Relaxed crystal structures

SmN (Fm-3m), relaxed in r2SCAN:
{"group": "Fm-3m", "cell": {"a": 5.062}, "sites": [["Sm", "4a", 0, 0, 0], ["N", "4b", 0.5, 0.5, 0.5]]}
